Relaxed structures from a DFT study of Rh on Ru's site at the basal ⟨a⟩ edge dislocation in Ru (P63/mmc)

They can include metastable forms and reference structures, such as a clean host or a free molecule. Learned potentials proposed many of the starting structures, and made any amorphous part.

The defect in the dipole's cell (RhRu743), relaxed in PBEsol with the first 500 atoms held:
744
Lattice="41.8698 0 0 0.0729 25.5336 2.3305 0 0 9.3219" pbc="T T T"
Ru 9.901 5.577 0.554
Ru 4.471 1.298 0.74
Ru 15.733 1.311 0.733
Ru 7.262 1.406 0.698
Ru 10.095 1.443 0.69
Ru 12.938 1.419 0.696
Ru 4.173 5.471 0.749
Ru 16.022 5.474 0.738
Ru 7.103 5.578 0.681
Ru 13.245 5.621 0.669
Ru 21.319 1.009 0.784
Ru 40.768 1.008 0.784
Ru 1.676 1.15 0.764
Ru 18.534 1.159 0.763
Ru 26.981 4.971 0.786
Ru 35.134 4.976 0.785
Ru 24.264 5.072 0.781
Ru 37.849 5.077 0.781
Ru 21.541 5.201 0.775
Ru 40.57 5.202 0.775
Ru 1.43 5.335 0.768
Ru 18.815 5.339 0.767
Ru 8.628 3.496 1.405
Ru 11.547 3.532 1.365
Ru 0.19 3.17 1.537
Ru 20.036 3.173 1.536
Ru 2.963 3.311 1.514
Ru 17.249 3.324 1.504
Ru 5.788 3.47 1.456
Ru 14.428 3.473 1.461
Ru 31.063 7.032 1.546
Ru 25.691 7.139 1.548
Ru 28.376 7.061 1.546
Ru 33.751 7.065 1.547
Ru 36.436 7.144 1.549
Ru 23.187 11.537 1.545
Ru 38.963 11.541 1.546
Ru 22.799 3.031 1.552
Ru 39.3 3.033 1.553
Ru 23.013 7.254 1.551
Ru 39.115 7.257 1.551
Ru 20.35 7.39 1.56
Ru 41.782 7.389 1.557
Ru 2.553 7.53 1.575
Ru 17.712 7.539 1.58
Ru 5.15 7.698 1.622
Ru 15.136 7.723 1.636
Ru 20.576 11.691 1.563
Ru 41.578 11.687 1.561
Ru 2.316 11.837 1.58
Ru 17.971 11.848 1.583
Ru 4.92 11.984 1.602
Ru 15.368 11.998 1.605
Ru 7.533 12.089 1.621
Ru 10.146 12.115 1.636
Ru 12.755 12.094 1.623
Ru 20.738 16.004 1.55
Ru 41.43 16 1.55
Ru 2.19 16.139 1.56
Ru 18.112 16.15 1.561
Ru 4.835 16.262 1.568
Ru 7.493 16.35 1.574
Ru 15.468 16.273 1.569
Ru 10.153 16.38 1.577
Ru 12.812 16.356 1.575
Ru 7.663 7.888 1.708
Ru 12.62 7.874 1.74
Ru 10.159 7.818 1.769
Ru 11.422 5.6 2.842
Ru 8.68 5.588 2.918
Ru 8.665 1.425 3.028
Ru 11.523 1.447 3.008
Ru 14.332 1.374 3.049
Ru 5.598 5.536 3.048
Ru 0.287 1.079 3.105
Ru 19.927 1.083 3.104
Ru 3.072 1.224 3.084
Ru 17.135 1.235 3.081
Ru 5.876 1.366 3.051
Ru 28.34 4.937 3.118
Ru 33.775 4.941 3.117
Ru 25.622 5.018 3.114
Ru 36.492 5.023 3.114
Ru 22.904 5.135 3.109
Ru 39.209 5.138 3.109
Ru 0.062 5.268 3.103
Ru 20.179 5.269 3.102
Ru 2.804 5.402 3.094
Ru 17.424 5.408 3.087
Ru 14.637 5.551 3.055
Ru 28.409 9.181 3.082
Ru 31.069 9.156 3.08
Ru 33.728 9.185 3.083
Ru 25.753 9.265 3.088
Ru 36.386 9.271 3.089
Ru 23.11 9.389 3.096
Ru 39.031 9.393 3.096
Ru 20.483 9.535 3.108
Ru 41.662 9.532 3.106
Ru 2.405 9.682 3.123
Ru 17.877 9.694 3.126
Ru 20.646 13.848 3.094
Ru 41.514 13.845 3.095
Ru 2.259 13.991 3.11
Ru 18.035 14.002 3.112
Ru 4.883 14.128 3.126
Ru 15.413 14.139 3.127
Ru 7.516 14.218 3.138
Ru 12.781 14.225 3.141
Ru 10.149 14.255 3.145
Ru 2.106 18.274 3.105
Ru 18.208 18.285 3.106
Ru 4.784 18.389 3.108
Ru 15.529 18.399 3.109
Ru 7.47 18.469 3.11
Ru 10.157 18.503 3.111
Ru 12.845 18.476 3.11
Ru 1.918 22.499 3.104
Ru 18.419 22.509 3.104
Ru 4.67 22.621 3.091
Ru 15.664 22.633 3.09
Ru 7.418 22.709 3.08
Ru 10.166 22.745 3.076
Ru 12.916 22.717 3.08
Ru 4.992 9.849 3.151
Ru 15.295 9.866 3.158
Ru 7.577 9.971 3.202
Ru 10.145 9.992 3.228
Ru 12.716 9.982 3.209
Ru 10.095 3.496 3.707
Ru 12.965 3.523 3.729
Ru 4.374 3.387 3.818
Ru 15.847 3.402 3.819
Ru 7.219 3.535 3.766
Ru 6.004 24.78 3.836
Ru 14.339 24.794 3.835
Ru 8.776 24.852 3.818
Ru 11.563 24.857 3.816
Ru 24.178 2.965 3.89
Ru 37.924 2.969 3.89
Ru 21.42 3.101 3.875
Ru 40.679 3.101 3.876
Ru 1.574 3.241 3.858
Ru 18.645 3.248 3.851
Ru 29.719 7.038 3.877
Ru 32.407 7.041 3.877
Ru 27.032 7.095 3.877
Ru 35.094 7.098 3.878
Ru 24.351 7.192 3.88
Ru 37.776 7.198 3.88
Ru 21.679 7.32 3.885
Ru 40.451 7.322 3.884
Ru 1.236 7.458 3.894
Ru 19.028 7.463 3.896
Ru 3.858 7.61 3.922
Ru 16.419 7.627 3.931
Ru 24.496 11.463 3.868
Ru 37.652 11.47 3.869
Ru 21.881 11.614 3.884
Ru 40.271 11.614 3.884
Ru 1.012 11.762 3.901
Ru 19.273 11.769 3.903
Ru 3.618 11.914 3.922
Ru 16.671 11.926 3.925
Ru 6.225 12.043 3.942
Ru 14.065 12.057 3.946
Ru 0.873 16.07 3.886
Ru 19.427 16.079 3.886
Ru 3.511 16.205 3.895
Ru 16.792 16.215 3.895
Ru 6.163 16.311 3.901
Ru 14.141 16.321 3.902
Ru 8.823 16.374 3.906
Ru 11.482 16.376 3.906
Ru 0.649 20.329 3.881
Ru 19.677 20.339 3.882
Ru 3.369 20.455 3.876
Ru 16.955 20.466 3.876
Ru 6.086 20.557 3.871
Ru 8.803 20.618 3.868
Ru 11.521 20.618 3.868
Ru 14.239 20.567 3.871
Ru 0.451 24.524 3.873
Ru 19.899 24.53 3.872
Ru 3.228 24.663 3.855
Ru 17.116 24.674 3.852
Ru 6.408 7.809 3.983
Ru 13.884 7.835 4.021
Ru 8.841 12.116 3.961
Ru 11.449 12.112 3.962
Ru 8.9 7.882 4.086
Ru 11.399 7.853 4.086
Ru 10.269 5.571 5.209
Ru 13.051 5.58 5.301
Ru 21.319 1.009 5.445
Ru 40.768 1.008 5.445
Ru 1.677 1.151 5.426
Ru 18.533 1.158 5.423
Ru 4.471 1.296 5.399
Ru 15.732 1.314 5.398
Ru 7.263 1.408 5.362
Ru 10.099 1.441 5.35
Ru 12.938 1.415 5.354
Ru 26.981 4.971 5.446
Ru 35.133 4.976 5.447
Ru 24.264 5.072 5.442
Ru 37.85 5.078 5.442
Ru 21.542 5.2 5.436
Ru 40.57 5.203 5.437
Ru 1.424 5.335 5.429
Ru 18.805 5.34 5.428
Ru 4.2 5.466 5.408
Ru 16.055 5.485 5.403
Ru 6.974 5.611 5.356
Ru 27.08 9.217 5.416
Ru 29.738 9.161 5.411
Ru 32.398 9.161 5.412
Ru 35.058 9.222 5.416
Ru 24.429 9.324 5.422
Ru 37.711 9.328 5.423
Ru 21.794 9.461 5.431
Ru 40.349 9.462 5.431
Ru 1.101 9.605 5.444
Ru 19.177 9.613 5.447
Ru 21.949 13.77 5.415
Ru 40.21 13.77 5.416
Ru 0.951 13.918 5.433
Ru 19.341 13.926 5.434
Ru 3.57 14.062 5.449
Ru 0.77 18.21 5.434
Ru 19.542 18.219 5.433
Ru 3.444 18.335 5.437
Ru 16.87 18.346 5.438
Ru 6.126 18.435 5.439
Ru 14.188 18.442 5.44
Ru 8.813 18.493 5.441
Ru 11.502 18.498 5.441
Ru 0.54 22.431 5.442
Ru 19.799 22.439 5.442
Ru 3.295 22.563 5.428
Ru 17.041 22.574 5.428
Ru 6.044 22.671 5.416
Ru 8.793 22.734 5.408
Ru 11.54 22.739 5.406
Ru 14.29 22.681 5.415
Ru 3.703 9.761 5.466
Ru 16.585 9.782 5.469
Ru 6.28 9.925 5.505
Ru 14.003 9.938 5.516
Ru 16.725 14.076 5.45
Ru 6.198 14.183 5.463
Ru 8.833 14.246 5.474
Ru 14.098 14.19 5.466
Ru 11.465 14.251 5.474
Ru 8.864 9.995 5.552
Ru 11.425 9.997 5.553
Ru 8.654 3.524 6.037
Ru 5.778 3.46 6.131
Ru 11.563 3.492 6.06
Ru 14.411 3.491 6.104
Ru 10.173 24.868 6.145
Ru 22.8 3.03 6.213
Ru 39.301 3.033 6.214
Ru 0.189 3.17 6.199
Ru 20.034 3.174 6.195
Ru 2.968 3.313 6.171
Ru 17.253 3.323 6.17
Ru 31.063 7.032 6.207
Ru 25.691 7.139 6.209
Ru 28.375 7.061 6.207
Ru 33.75 7.065 6.208
Ru 36.436 7.144 6.209
Ru 23.013 7.254 6.212
Ru 39.115 7.258 6.212
Ru 20.35 7.39 6.219
Ru 41.782 7.389 6.219
Ru 2.556 7.528 6.234
Ru 17.717 7.541 6.242
Ru 23.187 11.538 6.206
Ru 38.963 11.541 6.207
Ru 20.576 11.691 6.224
Ru 41.578 11.687 6.222
Ru 2.316 11.837 6.241
Ru 17.971 11.849 6.244
Ru 20.739 16.005 6.21
Ru 41.43 15.999 6.211
Ru 2.19 16.139 6.221
Ru 18.112 16.15 6.222
Ru 4.835 16.262 6.229
Ru 7.493 16.349 6.235
Ru 15.468 16.273 6.23
Ru 10.152 16.38 6.238
Ru 12.812 16.356 6.235
Ru 2.01 20.394 6.209
Ru 18.316 20.404 6.209
Ru 4.727 20.509 6.204
Ru 15.597 20.52 6.204
Ru 7.445 20.594 6.2
Ru 10.162 20.626 6.198
Ru 12.879 20.6 6.2
Ru 21.291 24.456 6.213
Ru 40.931 24.453 6.213
Ru 1.84 24.595 6.194
Ru 18.507 24.604 6.193
Ru 4.617 24.726 6.174
Ru 15.727 24.736 6.174
Ru 7.388 24.823 6.159
Ru 12.949 24.831 6.153
Ru 5.148 7.696 6.282
Ru 15.139 7.734 6.302
Ru 4.92 11.984 6.263
Ru 15.369 11.998 6.266
Ru 7.533 12.088 6.28
Ru 10.145 12.115 6.297
Ru 12.755 12.094 6.286
Ru 10.139 7.82 6.431
Ru 7.669 7.877 6.381
Ru 12.633 7.89 6.387
Ru 8.727 5.606 7.514
Ru 11.46 5.591 7.553
Ru 3.073 1.223 7.745
Ru 17.135 1.237 7.741
Ru 5.872 1.363 7.715
Ru 8.673 1.441 7.674
Ru 11.529 1.432 7.689
Ru 14.325 1.382 7.705
Ru 5.578 5.539 7.727
Ru 14.614 5.551 7.693
Ru 28.409 9.181 7.743
Ru 31.068 9.156 7.74
Ru 33.728 9.184 7.744
Ru 25.753 9.266 7.749
Ru 7.418 22.709 7.742
Ru 10.167 22.744 7.737
Ru 12.915 22.716 7.74
Ru 0.286 1.079 7.766
Ru 19.926 1.083 7.765
Ru 28.34 4.937 7.779
Ru 33.775 4.941 7.779
Ru 25.622 5.018 7.775
Ru 36.492 5.023 7.775
Ru 22.904 5.135 7.77
Ru 39.209 5.138 7.77
Ru 0.06 5.268 7.764
Ru 20.178 5.269 7.763
Ru 2.807 5.401 7.752
Ru 17.427 5.41 7.752
Ru 36.386 9.271 7.75
Ru 23.109 9.389 7.757
Ru 39.031 9.393 7.757
Ru 20.483 9.535 7.768
Ru 41.662 9.532 7.768
Ru 2.405 9.682 7.783
Ru 17.878 9.694 7.788
Ru 4.992 9.846 7.812
Ru 15.296 9.871 7.82
Ru 20.646 13.849 7.755
Ru 41.515 13.844 7.756
Ru 2.259 13.991 7.771
Ru 18.035 14.002 7.772
Ru 4.883 14.127 7.786
Ru 15.413 14.14 7.789
Ru 7.516 14.219 7.8
Ru 12.781 14.225 7.801
Ru 10.149 14.255 7.806
Ru 2.105 18.275 7.767
Ru 18.207 18.285 7.767
Ru 4.785 18.389 7.769
Ru 15.53 18.399 7.77
Ru 7.469 18.47 7.771
Ru 10.158 18.503 7.772
Ru 12.845 18.476 7.771
Ru 1.919 22.499 7.765
Ru 18.419 22.508 7.765
Ru 4.671 22.622 7.751
Ru 15.664 22.633 7.752
Ru 7.572 9.978 7.861
Ru 10.147 9.992 7.889
Ru 12.711 9.979 7.872
Ru 7.233 3.523 8.403
Ru 10.09 3.501 8.373
Ru 12.978 3.547 8.415
Ru 21.419 3.101 8.536
Ru 40.678 3.101 8.538
Ru 1.576 3.241 8.517
Ru 18.647 3.249 8.515
Ru 4.365 3.387 8.488
Ru 15.836 3.402 8.469
Ru 29.719 7.039 8.538
Ru 32.407 7.04 8.538
Ru 27.032 7.094 8.539
Ru 35.094 7.1 8.539
Ru 24.351 7.193 8.541
Ru 37.776 7.197 8.541
Ru 21.679 7.32 8.545
Ru 40.451 7.322 8.545
Ru 24.496 11.464 8.529
Ru 37.652 11.469 8.53
Ru 21.881 11.613 8.545
Ru 40.271 11.614 8.545
Ru 0.873 16.071 8.547
Ru 19.428 16.078 8.547
Ru 0.649 20.33 8.542
Ru 19.678 20.338 8.543
Ru 3.37 20.455 8.537
Ru 16.956 20.466 8.537
Ru 6.086 20.557 8.532
Ru 8.803 20.615 8.529
Ru 11.521 20.622 8.529
Ru 14.238 20.566 8.532
Ru 0.45 24.524 8.534
Ru 19.899 24.531 8.533
Ru 3.229 24.663 8.515
Ru 17.116 24.675 8.513
Ru 6.003 24.781 8.498
Ru 8.778 24.85 8.479
Ru 14.338 24.793 8.495
Ru 11.565 24.858 8.479
Ru 24.178 2.964 8.551
Ru 37.923 2.969 8.551
Ru 1.237 7.458 8.554
Ru 19.03 7.463 8.559
Ru 3.858 7.607 8.583
Ru 16.42 7.631 8.595
Ru 1.012 11.762 8.562
Ru 19.273 11.769 8.564
Ru 3.618 11.912 8.583
Ru 16.671 11.928 8.587
Ru 6.224 12.047 8.604
Ru 8.841 12.112 8.62
Ru 11.449 12.118 8.625
Ru 14.064 12.053 8.607
Ru 3.511 16.204 8.556
Ru 16.792 16.216 8.557
Ru 6.163 16.312 8.562
Ru 14.141 16.32 8.564
Ru 8.823 16.373 8.567
Ru 11.483 16.377 8.567
Ru 6.411 7.811 8.66
Ru 13.888 7.837 8.66
Ru 8.905 7.877 8.739
Ru 11.405 7.865 8.753
Ru 27.08 9.218 10.076
Ru 29.738 9.159 10.072
Ru 32.398 9.162 10.073
Ru 35.058 9.221 10.077
Ru 24.429 9.323 10.083
Ru 37.71 9.328 10.084
Ru 21.794 9.461 10.093
Ru 40.349 9.461 10.092
Ru 1.102 9.605 10.105
Ru 19.177 9.613 10.107
Ru 3.701 9.763 10.126
Ru 16.581 9.779 10.133
Ru 21.949 13.771 10.076
Ru 40.21 13.77 10.077
Ru 0.951 13.918 10.094
Ru 19.341 13.926 10.095
Ru 3.57 14.063 10.11
Ru 16.725 14.075 10.112
Ru 6.198 14.181 10.124
Ru 8.833 14.248 10.134
Ru 11.465 14.249 10.136
Ru 14.098 14.192 10.126
Ru 0.77 18.21 10.094
Ru 19.542 18.219 10.095
Ru 3.444 18.335 10.098
Ru 16.87 18.346 10.099
Ru 6.126 18.434 10.101
Ru 14.188 18.444 10.101
Ru 8.813 18.495 10.102
Ru 11.502 18.497 10.102
Ru 0.54 22.431 10.102
Ru 19.8 22.439 10.104
Ru 3.295 22.563 10.089
Ru 17.041 22.575 10.089
Ru 6.044 22.671 10.077
Ru 8.793 22.735 10.068
Ru 11.541 22.739 10.069
Ru 14.289 22.68 10.076
Ru 6.283 9.923 10.167
Ru 14.004 9.938 10.177
Ru 8.863 10.001 10.21
Ru 11.424 9.991 10.218
Ru 4.617 24.724 10.837
Ru 15.725 24.739 10.833
Ru 7.392 24.823 10.816
Ru 12.953 24.833 10.817
Ru 10.167 24.869 10.807
Ru 2.01 20.394 10.87
Ru 18.316 20.404 10.87
Ru 4.728 20.509 10.865
Ru 15.597 20.52 10.865
Ru 7.445 20.593 10.861
Ru 10.162 20.626 10.859
Ru 12.88 20.6 10.861
Ru 21.292 24.456 10.874
Ru 40.932 24.453 10.874
Ru 1.84 24.595 10.855
Ru 18.506 24.604 10.854
Ru 26.882 0.745 0.821
Ru 29.653 0.668 0.831
Ru 32.44 0.672 0.831
Ru 35.212 0.752 0.819
Ru 24.1 0.868 0.801
Ru 37.99 0.871 0.801
Ru 29.698 4.914 0.787
Ru 32.416 4.917 0.788
Ru 31.077 15.528 1.438
Ru 28.439 11.306 1.519
Ru 31.072 11.277 1.514
Ru 33.707 11.309 1.52
Ru 25.808 11.4 1.531
Ru 36.339 11.406 1.532
Ru 28.509 15.557 1.461
Ru 33.652 15.555 1.469
Ru 25.931 15.677 1.505
Ru 36.226 15.693 1.509
Ru 23.345 15.847 1.534
Ru 38.817 15.851 1.537
Ru 28.306 2.818 1.575
Ru 31.051 2.783 1.577
Ru 33.798 2.823 1.573
Ru 25.555 2.906 1.565
Ru 36.547 2.911 1.565
Ru 31.078 17.626 2.911
Ru 28.464 13.442 3.039
Ru 31.077 13.404 3.028
Ru 33.691 13.445 3.042
Ru 28.602 17.65 2.965
Ru 33.551 17.663 2.968
Ru 26.088 17.812 3.024
Ru 36.073 17.836 3.039
Ru 25.492 0.802 3.141
Ru 36.601 0.808 3.14
Ru 22.71 0.938 3.124
Ru 39.379 0.939 3.123
Ru 31.057 4.906 3.118
Ru 25.853 13.539 3.055
Ru 36.302 13.548 3.056
Ru 23.251 13.693 3.076
Ru 38.905 13.696 3.078
Ru 23.507 18.002 3.08
Ru 38.666 18.005 3.086
Ru 20.871 18.148 3.1
Ru 41.309 18.142 3.1
Ru 23.956 22.217 3.143
Ru 38.258 22.22 3.143
Ru 21.181 22.367 3.121
Ru 41.031 22.363 3.119
Ru 28.271 0.697 3.158
Ru 31.044 0.658 3.162
Ru 33.827 0.706 3.155
Ru 29.632 21.992 3.234
Ru 32.597 21.977 3.247
Ru 26.789 22.075 3.204
Ru 35.442 22.085 3.189
Ru 29.755 11.283 3.847
Ru 32.39 11.287 3.848
Ru 29.797 15.527 3.779
Ru 32.361 15.53 3.78
Ru 27.217 15.597 3.814
Ru 34.943 15.606 3.821
Ru 29.679 2.793 3.908
Ru 32.424 2.796 3.906
Ru 26.931 2.855 3.9
Ru 35.172 2.862 3.899
Ru 27.123 11.346 3.855
Ru 35.024 11.35 3.857
Ru 24.64 15.763 3.852
Ru 37.519 15.773 3.854
Ru 22.046 15.927 3.874
Ru 40.12 15.926 3.875
Ru 25.173 20.062 3.905
Ru 37.026 20.069 3.903
Ru 22.404 20.2 3.891
Ru 39.799 20.197 3.89
Ru 31.115 24.077 3.945
Ru 33.947 24.113 3.949
Ru 25.477 24.233 3.916
Ru 36.751 24.24 3.915
Ru 22.682 24.383 3.893
Ru 39.542 24.383 3.891
Ru 28.038 19.945 3.985
Ru 34.25 19.928 3.976
Ru 28.289 24.107 3.955
Rh 31.052 19.925 4.066
Ru 32.322 17.641 5.249
Ru 27.345 17.711 5.313
Ru 29.83 17.654 5.253
Ru 34.814 17.726 5.341
Ru 29.699 4.915 5.449
Ru 32.415 4.914 5.449
Ru 29.771 13.418 5.364
Ru 32.382 13.416 5.364
Ru 27.157 13.481 5.378
Ru 34.998 13.489 5.381
Ru 24.551 13.614 5.396
Ru 37.604 13.619 5.398
Ru 24.805 17.917 5.391
Ru 37.365 17.924 5.397
Ru 22.194 18.078 5.424
Ru 39.985 18.075 5.425
Ru 26.878 0.744 5.477
Ru 29.661 0.672 5.495
Ru 32.434 0.674 5.493
Ru 35.216 0.754 5.476
Ru 24.101 0.867 5.463
Ru 37.991 0.871 5.462
Ru 25.358 22.145 5.49
Ru 36.857 22.151 5.491
Ru 22.569 22.292 5.464
Ru 39.646 22.291 5.46
Ru 28.243 21.988 5.576
Ru 31.116 22.027 5.576
Ru 34.002 21.996 5.553
Ru 31.079 15.532 6.105
Ru 28.508 15.554 6.121
Ru 33.647 15.559 6.127
Ru 28.304 2.817 6.235
Ru 31.052 2.785 6.24
Ru 33.798 2.822 6.235
Ru 25.555 2.906 6.226
Ru 36.548 2.912 6.225
Ru 28.439 11.31 6.18
Ru 31.072 11.275 6.176
Ru 33.707 11.314 6.181
Ru 25.808 11.399 6.192
Ru 36.339 11.404 6.194
Ru 25.927 15.674 6.169
Ru 36.232 15.684 6.173
Ru 23.346 15.847 6.195
Ru 38.817 15.851 6.197
Ru 23.789 20.132 6.227
Ru 38.415 20.131 6.224
Ru 21.036 20.27 6.216
Ru 41.161 20.264 6.216
Ru 24.079 24.309 6.235
Ru 38.148 24.312 6.233
Ru 26.537 19.983 6.262
Ru 35.665 19.99 6.264
Ru 29.699 24.079 6.298
Ru 32.539 24.097 6.279
Ru 26.886 24.159 6.258
Ru 35.347 24.167 6.259
Ru 32.511 19.946 6.395
Ru 29.78 19.927 6.461
Ru 33.561 17.644 7.617
Ru 28.604 17.656 7.595
Ru 31.063 17.692 7.578
Ru 28.464 13.44 7.7
Ru 31.076 13.416 7.691
Ru 33.69 13.441 7.702
Ru 25.854 13.544 7.718
Ru 36.301 13.551 7.72
Ru 23.251 13.692 7.737
Ru 38.906 13.695 7.739
Ru 26.089 17.821 7.699
Ru 36.072 17.836 7.708
Ru 23.509 18.001 7.742
Ru 38.668 18.001 7.746
Ru 28.268 0.698 7.816
Ru 31.048 0.657 7.828
Ru 33.824 0.706 7.818
Ru 25.49 0.803 7.802
Ru 36.603 0.811 7.799
Ru 22.709 0.938 7.784
Ru 39.379 0.939 7.784
Ru 31.057 4.909 7.779
Ru 20.871 18.148 7.759
Ru 41.309 18.143 7.761
Ru 26.771 22.068 7.84
Ru 35.443 22.067 7.845
Ru 23.963 22.218 7.81
Ru 38.256 22.223 7.803
Ru 21.179 22.366 7.781
Ru 41.03 22.362 7.78
Ru 29.676 21.995 7.937
Ru 32.581 22.037 7.905
Ru 29.794 15.535 8.437
Ru 32.362 15.531 8.444
Ru 27.123 11.347 8.516
Ru 29.756 11.285 8.507
Ru 32.388 11.285 8.507
Ru 35.024 11.353 8.518
Ru 27.218 15.605 8.477
Ru 34.938 15.616 8.484
Ru 24.641 15.763 8.513
Ru 37.521 15.771 8.518
Ru 22.046 15.928 8.534
Ru 40.12 15.926 8.535
Ru 39.79 20.197 8.55
Ru 29.678 2.793 8.568
Ru 32.424 2.796 8.569
Ru 26.931 2.856 8.561
Ru 35.173 2.861 8.561
Ru 27.978 19.935 8.624
Ru 34.106 19.973 8.615
Ru 25.181 20.065 8.575
Ru 37.052 20.063 8.571
Ru 22.403 20.2 8.551
Ru 28.282 24.12 8.602
Ru 31.118 24.062 8.641
Ru 33.956 24.133 8.602
Ru 25.478 24.234 8.577
Ru 36.751 24.24 8.573
Ru 22.682 24.382 8.553
Ru 39.542 24.383 8.553
Ru 31.315 19.942 8.748
Ru 29.85 17.663 9.907
Ru 32.293 17.662 9.919
Ru 29.771 13.415 10.023
Ru 32.383 13.419 10.026
Ru 27.158 13.482 10.039
Ru 34.998 13.486 10.041
Ru 27.348 17.717 9.99
Ru 34.802 17.74 9.991
Ru 24.552 13.615 10.057
Ru 37.603 13.623 10.06
Ru 24.811 17.919 10.053
Ru 37.358 17.932 10.062
Ru 22.193 18.076 10.082
Ru 39.983 18.073 10.086
Ru 22.565 22.294 10.121
Ru 39.648 22.294 10.12
Ru 28.196 22.022 10.193
Ru 34.03 22.044 10.202
Ru 25.368 22.142 10.162
Ru 36.859 22.147 10.152
Ru 31.121 21.958 10.291
Ru 26.618 20.008 10.937
Ru 35.617 20.01 10.913
Ru 23.77 20.13 10.887
Ru 38.431 20.132 10.888
Ru 21.041 20.269 10.877
Ru 41.159 20.263 10.876
Ru 29.69 24.081 10.947
Ru 26.881 24.168 10.925
Ru 35.355 24.18 10.921
Ru 24.077 24.306 10.894
Ru 38.149 24.311 10.892
Ru 29.392 19.913 11.028
Ru 32.838 19.913 11.026
Ru 32.54 24.077 10.954
